Relaxed structures from a DFT study of P on Si's site next to a vacancy of C in SiC (P63mc)

They can include metastable forms and reference structures, such as a clean host or a free molecule. Learned potentials proposed many of the starting structures, and made any amorphous part.

A periodic cell (C199PSi199, charge -1), relaxed in HSE06:
399
Lattice="15.3638 0 0 -7.6819 13.3055 0 0 0 20.1123" pbc="T T T"
Si 3.072 0.01 -0.001
Si -1.49 2.631 0.021
Si 10.782 2.643 0.012
Si 4.614 2.653 -0.001
Si 7.695 2.651 0.002
Si -3.058 5.311 0.005
Si 0.007 5.326 0.003
Si 3.078 5.323 0.002
Si 6.152 5.312 -0.001
Si 9.23 5.309 0.001
Si -1.538 7.988 -0.001
Si 1.54 7.986 0.001
Si 4.614 7.974 0.001
Si 0.001 10.646 0
Si 3.085 10.641 0.004
Si 6.16 10.627 0.001
Si -1.531 13.303 0.001
Si 1.563 13.298 0.007
Si 4.675 13.285 0.032
Si -7.512 13.222 0.065
C 2.971 0.023 1.867
C 6.121 -0.001 1.886
C 10.792 2.645 1.898
C -1.476 2.672 1.926
C 1.513 2.713 1.91
C 4.596 2.663 1.884
C 7.69 2.652 1.888
C -3.068 5.327 1.89
C -0.001 5.348 1.89
C 3.072 5.332 1.887
C 6.145 5.309 1.885
C 9.228 5.307 1.887
C -1.547 8 1.885
C 1.533 7.994 1.888
C 4.599 7.964 1.886
C 7.677 7.951 1.88
C 10.743 7.993 1.883
C 3.073 10.642 1.889
C 6.118 10.577 1.881
C 9.161 10.639 1.852
C -3.102 10.66 1.877
C -0.011 10.651 1.885
C 1.562 13.3 1.892
C 4.716 13.281 1.914
Si -6.567 12.505 2.286
Si 12.339 1.747 2.533
P 0.044 1.777 2.537
Si 3.046 1.768 2.505
Si 6.136 1.773 2.51
Si 9.236 1.768 2.517
Si 4.603 4.433 2.513
Si 7.685 4.427 2.513
Si 10.767 4.426 2.518
Si -1.525 4.458 2.529
Si 1.534 4.473 2.523
Si -3.084 7.112 2.513
Si -0.009 7.119 2.515
Si 3.068 7.099 2.515
Si 6.14 7.083 2.511
Si 9.216 7.089 2.509
Si 4.6 9.737 2.513
Si 7.665 9.733 2.494
Si -4.658 9.795 2.496
Si -1.561 9.779 2.51
Si 1.53 9.769 2.515
Si -3.158 12.438 2.5
Si -0.007 12.424 2.513
Si 3.124 12.415 2.523
Si 6.305 12.324 2.599
C -6.212 12.457 4.336
C -0.009 1.83 4.404
C 3.057 1.791 4.399
C 6.137 1.78 4.403
C 9.217 1.777 4.409
C 12.296 1.774 4.422
C 4.602 4.44 4.406
C 7.678 4.436 4.406
C 10.753 4.438 4.41
C -1.545 4.46 4.416
C 1.53 4.459 4.412
C -3.086 7.113 4.405
C -0.01 7.112 4.408
C 3.064 7.103 4.409
C 6.138 7.095 4.405
C 9.21 7.098 4.403
C -4.636 9.778 4.391
C -1.554 9.772 4.403
C 1.525 9.766 4.408
C 4.596 9.752 4.409
C 7.661 9.756 4.395
C -3.106 12.432 4.394
C -0.015 12.426 4.405
C 3.064 12.422 4.414
C 6.107 12.403 4.479
Si 3.014 0.003 4.981
Si 6.12 0.003 5.014
Si 9.209 0.001 5.025
Si 15.341 0.009 5.019
Si -1.547 2.69 5.036
Si 1.536 2.688 5.032
Si 4.596 2.664 5.02
Si 7.676 2.662 5.024
Si 10.755 2.662 5.029
Si -3.084 5.34 5.029
Si -0.006 5.34 5.033
Si 3.07 5.333 5.03
Si 6.14 5.324 5.025
Si 9.214 5.326 5.025
Si -1.55 7.999 5.024
Si 1.529 7.994 5.027
Si 4.603 7.985 5.028
Si 7.673 7.99 5.02
Si 10.737 8.005 5.016
Si 3.067 10.647 5.028
Si 6.129 10.637 5.044
Si -3.1 10.66 5.012
Si -0.014 10.653 5.023
Si 9.184 10.691 4.976
Si 4.596 13.3 5.049
C 3.052 0.008 6.891
C 6.132 0.004 6.905
C 9.209 0.004 6.914
C 12.276 0.009 6.934
C 15.349 0.021 6.916
C -1.544 2.673 6.921
C 1.53 2.673 6.916
C 4.601 2.666 6.909
C 7.676 2.664 6.912
C 10.749 2.666 6.917
C -0.006 5.333 6.919
C 3.068 5.329 6.917
C 6.141 5.324 6.913
C 9.213 5.326 6.913
C 12.283 5.333 6.916
C -1.545 7.993 6.912
C 1.53 7.99 6.915
C 4.604 7.985 6.917
C 7.675 7.986 6.91
C 10.744 7.994 6.907
C 3.066 10.648 6.917
C 6.137 10.639 6.929
C -3.086 10.653 6.904
C -0.009 10.65 6.912
C 9.202 10.66 6.889
Si 1.526 0.894 7.536
Si 4.592 0.888 7.527
Si 7.671 0.888 7.537
Si 10.744 0.892 7.55
Si 13.817 0.896 7.547
Si 6.139 3.549 7.539
Si -0.006 3.557 7.545
Si 3.068 3.553 7.542
Si 9.212 3.552 7.541
Si 12.283 3.557 7.545
Si -1.544 6.219 7.543
Si 1.532 6.217 7.544
Si 4.606 6.213 7.543
Si 7.677 6.214 7.539
Si 10.746 6.22 7.539
Si -3.084 8.881 7.535
Si -0.007 8.877 7.54
Si 3.069 8.875 7.543
Si 6.141 8.871 7.547
Si 9.208 8.887 7.526
Si -4.627 11.542 7.523
Si -1.549 11.537 7.534
Si 1.529 11.536 7.541
Si 4.603 11.536 7.547
Si 7.673 11.543 7.533
C 1.532 0.893 9.432
C 4.603 0.889 9.425
C 7.677 0.889 9.432
C 10.747 0.891 9.441
C 13.821 0.894 9.44
C 6.143 3.549 9.432
C -0.004 3.553 9.437
C 3.07 3.552 9.434
C 9.215 3.55 9.435
C 12.286 3.553 9.438
C -1.541 6.214 9.435
C 1.534 6.213 9.436
C 4.607 6.211 9.435
C 7.68 6.211 9.433
C 10.75 6.214 9.433
C -3.078 8.875 9.429
C -0.004 8.874 9.434
C 3.07 8.873 9.436
C 6.142 8.87 9.438
C 9.213 8.876 9.425
C -4.616 11.536 9.423
C -1.541 11.534 9.429
C 1.532 11.534 9.435
C 4.604 11.534 9.439
C 7.677 11.538 9.43
Si 3.068 0.003 10.048
Si 6.14 0.002 10.05
Si 10.75 7.989 10.049
Si -6.15 10.649 10.047
Si -3.079 10.649 10.047
Si -0.004 0.004 10.052
Si 9.213 0.002 10.058
Si 12.286 0.004 10.058
Si -1.54 2.665 10.059
Si 1.534 2.664 10.054
Si 4.606 2.661 10.051
Si 7.679 2.662 10.054
Si 10.751 2.664 10.06
Si -3.077 5.327 10.056
Si -0.004 5.327 10.056
Si 3.071 5.325 10.055
Si 6.144 5.323 10.054
Si 9.216 5.324 10.054
Si -1.541 7.988 10.053
Si 1.533 7.987 10.056
Si 4.607 7.984 10.056
Si 7.681 7.986 10.052
Si -0.005 10.648 10.053
Si 3.069 10.648 10.057
Si 6.143 10.647 10.053
C 0 0.001 11.939
C 3.074 0 11.935
C 6.146 0.001 11.938
C 9.219 0 11.945
C 12.291 0.001 11.945
C -1.537 2.662 11.945
C 1.537 2.663 11.94
C 4.61 2.661 11.938
C 7.684 2.66 11.942
C 10.756 2.661 11.947
C -3.072 5.322 11.944
C -0.001 5.324 11.943
C 3.073 5.323 11.94
C 6.147 5.321 11.94
C 9.22 5.321 11.942
C -4.609 7.983 11.937
C -1.537 7.985 11.94
C 1.536 7.985 11.942
C 4.609 7.982 11.941
C 7.684 7.982 11.939
C -6.145 10.644 11.935
C -3.073 10.645 11.935
C -0.001 10.646 11.941
C 3.072 10.646 11.943
C 6.146 10.644 11.94
Si 0.001 1.774 12.57
Si 3.074 1.774 12.566
Si 6.147 1.774 12.57
Si 9.22 1.774 12.575
Si 12.294 1.773 12.577
Si -1.535 4.434 12.575
Si 1.537 4.437 12.568
Si 4.61 4.434 12.569
Si 7.684 4.434 12.571
Si 10.756 4.434 12.574
Si -3.072 7.096 12.57
Si 0 7.097 12.571
Si 3.073 7.096 12.571
Si 6.147 7.095 12.569
Si 9.22 7.095 12.569
Si -4.608 9.757 12.564
Si -1.537 9.759 12.568
Si 1.536 9.759 12.572
Si 4.609 9.757 12.568
Si 7.683 9.756 12.566
Si -6.144 12.418 12.565
Si -3.071 12.418 12.565
Si 0.001 12.419 12.572
Si 3.076 12.419 12.576
Si 6.147 12.418 12.57
C 0.006 1.771 14.46
C 3.078 1.772 14.456
C 6.151 1.772 14.462
C 9.225 1.772 14.468
C 12.299 1.77 14.47
C -1.531 4.429 14.469
C 1.54 4.437 14.457
C 4.612 4.433 14.46
C 7.687 4.432 14.463
C 10.76 4.43 14.467
C -3.067 7.09 14.462
C 0.003 7.095 14.463
C 3.075 7.094 14.462
C 6.148 7.092 14.459
C 9.223 7.091 14.46
C -4.602 9.752 14.454
C -1.532 9.756 14.46
C 1.54 9.757 14.463
C 4.61 9.753 14.457
C 7.686 9.752 14.456
C -6.139 12.414 14.454
C -3.065 12.415 14.455
C 0.008 12.418 14.464
C 3.082 12.418 14.47
C 6.152 12.415 14.46
Si -1.527 2.652 15.096
Si 1.541 2.663 15.077
Si 4.612 2.658 15.084
Si 7.688 2.658 15.088
Si 10.764 2.656 15.094
Si -3.066 5.316 15.09
Si 0.005 5.32 15.086
Si 3.076 5.32 15.084
Si 6.149 5.318 15.084
Si 9.224 5.317 15.086
Si -4.604 7.978 15.081
Si -1.533 7.981 15.084
Si 1.54 7.982 15.085
Si 4.612 7.98 15.083
Si 7.686 7.979 15.081
Si -6.138 10.639 15.076
Si -3.069 10.642 15.081
Si 0.004 10.643 15.085
Si 3.079 10.642 15.087
Si 6.148 10.638 15.078
Si -7.674 13.3 15.082
Si -4.601 13.301 15.076
Si -1.53 13.303 15.084
Si 1.546 13.303 15.091
Si 4.624 13.302 15.097
C -1.519 2.644 16.987
C 1.544 2.667 16.953
C 4.615 2.658 16.969
C 7.692 2.655 16.973
C 10.771 2.652 16.982
C -3.062 5.31 16.977
C 0.007 5.32 16.972
C 3.078 5.319 16.97
C 6.151 5.315 16.968
C 9.227 5.313 16.972
C -4.6 7.973 16.964
C -1.531 7.98 16.97
C 1.541 7.981 16.97
C 4.613 7.977 16.967
C 7.687 7.973 16.963
C -6.134 10.631 16.952
C -3.067 10.641 16.966
C 0.007 10.642 16.97
C 3.081 10.64 16.972
C 6.147 10.632 16.953
C -7.661 13.293 16.96
C -4.594 13.299 16.952
C -1.525 13.302 16.968
C 1.553 13.302 16.978
C 4.636 13.3 16.987
Si 1.556 0.89 17.576
Si 4.617 0.881 17.598
Si 7.695 0.88 17.604
Si 10.78 0.876 17.617
Si 13.871 0.865 17.638
Si 0.012 3.544 17.602
Si 3.077 3.543 17.601
Si 6.153 3.541 17.601
Si 9.232 3.538 17.606
Si 12.311 3.534 17.615
Si -1.529 6.206 17.602
Si 1.543 6.208 17.601
Si 4.615 6.204 17.599
Si 7.689 6.2 17.598
Si 10.764 6.2 17.601
Si -3.07 8.867 17.598
Si 0.005 8.869 17.6
Si 3.08 8.867 17.601
Si 6.152 8.863 17.596
Si 9.225 8.859 17.592
Si -4.608 11.528 17.594
Si -1.532 11.528 17.599
Si 1.546 11.527 17.603
Si 4.623 11.523 17.605
Si 7.689 11.512 17.581
C 1.588 0.914 19.431
C 7.688 11.479 19.437
C 4.626 0.883 19.484
C 7.702 0.877 19.496
C 10.798 0.869 19.51
C 6.155 3.538 19.491
C 9.239 3.532 19.498
C 12.325 3.526 19.513
C 0.015 3.552 19.494
C 3.079 3.55 19.498
C -1.53 6.21 19.493
C 1.542 6.211 19.492
C 4.616 6.201 19.489
C 7.691 6.191 19.488
C 10.768 6.194 19.492
C 9.226 8.843 19.474
C -3.073 8.869 19.487
C 0.003 8.87 19.491
C 3.079 8.866 19.492
C 6.15 8.851 19.485
C -4.617 11.531 19.482
C -1.536 11.529 19.489
C 1.545 11.525 19.494
C 4.624 11.519 19.495
C 13.915 0.846 19.555
Si 1.542 2.654 20.108
Si 7.688 7.967 20.107
Si 10.756 7.975 20.11
Si -3.085 10.65 20.107
Si 9.208 10.621 20.098

A periodic cell (C199PSi199, charge -1), relaxed in HSE06:
399
Lattice="15.3638 0 0 -7.6819 13.3055 0 0 0 20.1123" pbc="T T T"
Si 3.071 0.006 0.008
Si 12.293 0.006 0.008
Si 1.523 2.635 0.017
Si 13.84 2.635 0.017
Si 4.606 2.655 -0.001
Si 10.757 2.655 -0.001
Si -3.069 5.314 0.003
Si 0 5.318 0.004
Si 3.069 5.314 0.003
Si -1.537 7.981 0
Si 1.536 7.981 0
Si 4.605 7.969 -0.002
Si 10.758 7.969 -0.002
Si -3.076 10.642 0.001
Si 0 10.643 -0.001
Si 3.076 10.642 0.001
Si 6.146 10.613 0.003
Si 9.217 10.613 0.003
Si -1.536 13.304 -0.001
Si 1.536 13.304 -0.001
Si 7.682 13.13 0.448
C 3.148 0.012 1.881
C 12.215 0.012 1.881
C -1.513 2.701 1.92
C 1.513 2.701 1.92
C 4.603 2.667 1.886
C 7.682 2.661 1.884
C 10.761 2.667 1.886
C -3.072 5.327 1.888
C 0 5.338 1.892
C 3.072 5.327 1.888
C 6.144 5.319 1.884
C 9.219 5.319 1.884
C -4.597 7.966 1.884
C -1.536 7.986 1.887
C 1.535 7.986 1.887
C 4.597 7.966 1.884
C 7.682 7.967 1.878
C -3.066 10.641 1.885
C 0 10.644 1.886
C 3.066 10.641 1.885
C 6.118 10.576 1.876
C 9.245 10.576 1.876
C -1.522 13.304 1.884
C 1.521 13.304 1.884
Si -6.134 12.424 2.306
Si 6.134 12.424 2.306
P 0 1.798 2.494
Si 3.071 1.769 2.512
Si 6.143 1.772 2.51
Si 9.22 1.772 2.51
Si 12.293 1.769 2.512
Si 4.607 4.438 2.512
Si 7.682 4.435 2.51
Si 10.756 4.438 2.512
Si -1.536 4.465 2.526
Si 1.536 4.465 2.526
Si -3.071 7.096 2.514
Si 0 7.107 2.516
Si 3.07 7.096 2.514
Si 6.143 7.094 2.507
Si 9.221 7.094 2.507
Si -4.6 9.74 2.51
Si 4.6 9.74 2.51
Si 7.682 9.748 2.493
Si -1.536 9.759 2.512
Si 1.536 9.759 2.512
Si -3.053 12.418 2.513
Si 0 12.42 2.512
Si 3.053 12.418 2.513
C -6.168 12.446 4.298
C 6.168 12.446 4.298
C 0 1.824 4.366
C 3.071 1.787 4.4
C 6.145 1.778 4.404
C 9.219 1.778 4.404
C 12.293 1.787 4.4
C 4.609 4.442 4.406
C 7.682 4.439 4.405
C 10.755 4.442 4.406
C -1.539 4.46 4.413
C 1.538 4.46 4.413
C -3.074 7.106 4.408
C 0 7.108 4.409
C 3.074 7.106 4.408
C 6.145 7.101 4.402
C 9.219 7.101 4.402
C -4.607 9.764 4.401
C -1.536 9.763 4.406
C 1.536 9.763 4.406
C 4.606 9.764 4.401
C 7.682 9.758 4.385
C -3.071 12.422 4.403
C 0 12.422 4.406
C 3.07 12.422 4.403
Si 0 0.014 4.951
Si 3.054 0 4.98
Si 6.143 0.003 5.025
Si 9.22 0.003 5.025
Si 12.31 0 4.98
Si -1.543 2.687 5.016
Si 1.542 2.687 5.016
Si 4.608 2.666 5.022
Si 7.682 2.664 5.023
Si 10.755 2.666 5.022
Si -3.078 5.336 5.03
Si 0 5.338 5.034
Si 3.077 5.336 5.03
Si 6.146 5.328 5.024
Si 9.218 5.328 5.024
Si -4.612 7.994 5.023
Si -1.538 7.992 5.028
Si 1.537 7.992 5.028
Si 4.612 7.994 5.023
Si 7.682 7.993 5.015
Si 0 10.649 5.026
Si -6.153 10.672 4.971
Si -3.075 10.65 5.022
Si 3.074 10.65 5.022
Si 6.152 10.672 4.971
C 0 0.015 6.865
C 3.064 0.003 6.884
C 6.145 0.004 6.912
C 9.218 0.004 6.912
C 12.299 0.003 6.884
C -1.534 2.669 6.904
C 1.534 2.669 6.904
C 4.608 2.666 6.91
C 7.682 2.665 6.912
C 10.756 2.666 6.91
C -3.075 5.33 6.916
C 0 5.331 6.919
C 3.074 5.33 6.916
C 6.146 5.327 6.912
C 9.218 5.327 6.912
C -4.611 7.99 6.911
C -1.537 7.989 6.915
C 1.537 7.989 6.915
C 4.61 7.99 6.911
C 7.682 7.991 6.904
C -3.073 10.65 6.911
C 0 10.649 6.914
C 3.073 10.65 6.911
C -6.147 10.662 6.879
C 6.147 10.662 6.879
Si 1.532 0.89 7.518
Si 4.602 0.888 7.528
Si 7.682 0.891 7.54
Si 10.762 0.888 7.528
Si 13.831 0.89 7.518
Si 0 3.555 7.538
Si 3.072 3.553 7.538
Si 6.145 3.552 7.539
Si 9.219 3.552 7.539
Si 12.291 3.553 7.538
Si -1.538 6.216 7.545
Si 1.537 6.216 7.545
Si 4.611 6.217 7.541
Si 7.682 6.218 7.537
Si 10.752 6.217 7.541
Si -3.075 8.877 7.54
Si 0 8.876 7.543
Si 3.074 8.877 7.54
Si 6.147 8.886 7.524
Si 9.216 8.886 7.524
Si -4.614 11.539 7.524
Si -1.538 11.536 7.54
Si 1.538 11.536 7.54
Si 4.614 11.539 7.524
Si 7.682 11.547 7.51
C 1.534 0.89 9.42
C 4.605 0.888 9.426
C 7.682 0.889 9.434
C 10.758 0.888 9.426
C 13.829 0.89 9.42
C 0 3.551 9.432
C 3.071 3.551 9.432
C 6.145 3.55 9.433
C 9.219 3.55 9.433
C 12.292 3.551 9.432
C -1.537 6.213 9.437
C 1.536 6.213 9.437
C 4.609 6.213 9.434
C 7.682 6.214 9.431
C 10.754 6.213 9.434
C -3.073 8.874 9.433
C 0 8.873 9.435
C 3.073 8.874 9.433
C 6.146 8.879 9.422
C 9.218 8.879 9.422
C -4.611 11.536 9.423
C -1.537 11.534 9.433
C 1.537 11.534 9.433
C 4.611 11.536 9.423
C 7.682 11.539 9.414
Si 0 0.003 10.047
Si 3.069 0.002 10.049
Si 12.295 0.002 10.049
Si 7.682 7.991 10.047
Si -6.148 10.652 10.046
Si 6.148 10.652 10.046
Si 6.143 0.002 10.053
Si 9.221 0.002 10.053
Si -1.535 2.661 10.053
Si 1.535 2.661 10.053
Si 4.607 2.661 10.052
Si 7.682 2.663 10.054
Si 10.757 2.661 10.052
Si -3.073 5.324 10.056
Si 0 5.324 10.058
Si 3.073 5.324 10.056
Si 6.146 5.325 10.053
Si 9.218 5.325 10.053
Si -4.611 7.989 10.051
Si -1.537 7.987 10.056
Si 1.537 7.987 10.056
Si 4.611 7.989 10.051
Si -3.076 10.649 10.052
Si 0 10.647 10.055
Si 3.075 10.649 10.052
C 0 0 11.938
C 3.069 0.001 11.939
C 6.143 0.001 11.941
C 9.22 0.001 11.941
C 12.294 0.001 11.939
C -1.535 2.659 11.942
C 1.535 2.659 11.942
C 4.607 2.66 11.94
C 7.682 2.661 11.941
C 10.756 2.66 11.941
C -3.072 5.321 11.942
C 0 5.32 11.945
C 3.072 5.321 11.942
C 6.145 5.322 11.94
C 9.218 5.322 11.94
C -4.61 7.985 11.939
C -1.537 7.984 11.942
C 1.536 7.984 11.942
C 4.61 7.985 11.939
C 7.682 7.986 11.936
C -6.147 10.648 11.937
C -3.075 10.647 11.941
C 0 10.645 11.941
C 3.075 10.647 11.941
C 6.147 10.648 11.937
Si 0 1.771 12.579
Si 3.07 1.772 12.575
Si 6.144 1.774 12.571
Si 9.219 1.774 12.571
Si 12.293 1.772 12.575
Si -1.536 4.431 12.576
Si 1.536 4.431 12.576
Si 4.609 4.434 12.571
Si 7.682 4.435 12.57
Si 10.755 4.434 12.571
Si -3.074 7.096 12.571
Si 0 7.095 12.573
Si 3.073 7.096 12.571
Si 6.146 7.097 12.568
Si 9.217 7.097 12.568
Si -4.612 9.759 12.571
Si -1.538 9.759 12.571
Si 1.538 9.759 12.571
Si 4.612 9.759 12.571
Si 7.682 9.76 12.57
Si -6.148 12.419 12.576
Si -3.077 12.42 12.574
Si 0 12.419 12.57
Si 3.077 12.42 12.574
Si 6.148 12.419 12.576
C 0 1.766 14.474
C 3.07 1.77 14.469
C 6.144 1.773 14.463
C 9.219 1.773 14.463
C 12.293 1.77 14.469
C -1.536 4.426 14.47
C 1.535 4.426 14.47
C 4.608 4.432 14.462
C 7.682 4.433 14.461
C 10.755 4.432 14.462
C -3.072 7.092 14.462
C 0 7.092 14.464
C 3.072 7.092 14.462
C 6.145 7.093 14.459
C 9.218 7.093 14.459
C -4.612 9.756 14.464
C -1.538 9.756 14.463
C 1.538 9.756 14.463
C 4.612 9.756 14.464
C 7.682 9.755 14.463
C -6.149 12.416 14.471
C -3.079 12.419 14.468
C 0 12.417 14.461
C 3.078 12.419 14.468
C 6.148 12.416 14.471
Si 3.064 -0.001 15.106
Si 12.3 -0.001 15.106
Si 1.534 2.649 15.106
Si 13.83 2.649 15.106
Si 4.606 2.658 15.089
Si 7.682 2.659 15.084
Si 10.757 2.658 15.089
Si 0 5.316 15.091
Si 3.071 5.316 15.088
Si 6.145 5.319 15.083
Si 9.219 5.319 15.083
Si 12.292 5.316 15.088
Si -1.537 7.98 15.085
Si 1.536 7.98 15.085
Si 4.609 7.98 15.083
Si 7.682 7.981 15.083
Si 10.755 7.98 15.083
Si -3.076 10.643 15.088
Si 0 10.643 15.085
Si 3.076 10.643 15.088
Si 6.149 10.643 15.097
Si 9.215 10.643 15.097
Si -1.538 13.303 15.086
Si 1.538 13.303 15.086
Si 7.682 13.3 15.114
C 3.06 -0.001 16.996
C 12.304 -0.001 16.996
C 1.531 2.643 16.995
C 13.832 2.643 16.995
C 4.605 2.657 16.973
C 7.682 2.657 16.969
C 10.758 2.657 16.973
C 0 5.315 16.976
C 3.07 5.312 16.974
C 6.144 5.316 16.967
C 9.219 5.316 16.967
C 12.294 5.312 16.974
C -1.536 7.979 16.97
C 1.536 7.979 16.97
C 4.607 7.975 16.966
C 7.682 7.975 16.965
C 10.757 7.975 16.966
C -3.075 10.641 16.972
C 0 10.641 16.969
C 3.074 10.641 16.972
C 6.149 10.639 16.982
C 9.214 10.639 16.982
C -1.538 13.302 16.968
C 1.537 13.302 16.968
C 7.682 13.293 17
Si 4.605 0.882 17.605
Si 7.682 0.883 17.598
Si 10.758 0.882 17.605
Si 0 3.54 17.617
Si 3.064 3.536 17.613
Si 6.143 3.542 17.599
Si 9.22 3.542 17.599
Si 12.299 3.536 17.613
Si -1.536 6.204 17.602
Si 1.536 6.204 17.602
Si 4.607 6.202 17.599
Si 7.682 6.203 17.597
Si 10.757 6.202 17.599
Si -3.074 8.866 17.6
Si 0 8.867 17.599
Si 3.073 8.866 17.6
Si 6.145 8.861 17.599
Si 9.219 8.861 17.599
Si -4.613 11.526 17.614
Si -1.538 11.528 17.6
Si 1.538 11.528 17.6
Si 4.613 11.526 17.614
Si 1.511 0.867 17.682
Si 13.852 0.867 17.682
Si 7.682 11.531 17.654
C 4.616 0.885 19.487
C 7.682 0.884 19.487
C 10.747 0.885 19.487
C 0 3.546 19.506
C 3.064 3.539 19.507
C 6.144 3.542 19.49
C 9.219 3.542 19.49
C 12.299 3.539 19.507
C -1.536 6.206 19.493
C 1.535 6.206 19.493
C 4.604 6.196 19.489
C 7.682 6.195 19.486
C 10.759 6.196 19.489
C 6.137 8.84 19.482
C 9.226 8.84 19.482
C -3.072 8.865 19.49
C 0 8.868 19.491
C 3.072 8.865 19.49
C -4.611 11.525 19.5
C -1.536 11.528 19.49
C 1.536 11.528 19.49
C 4.611 11.525 19.5
C 7.682 11.483 19.534
C 1.505 0.862 19.583
C 13.858 0.862 19.583
Si 7.682 2.656 20.109
Si 6.144 5.315 20.11
Si 9.22 5.315 20.11
Si 7.682 7.97 20.105
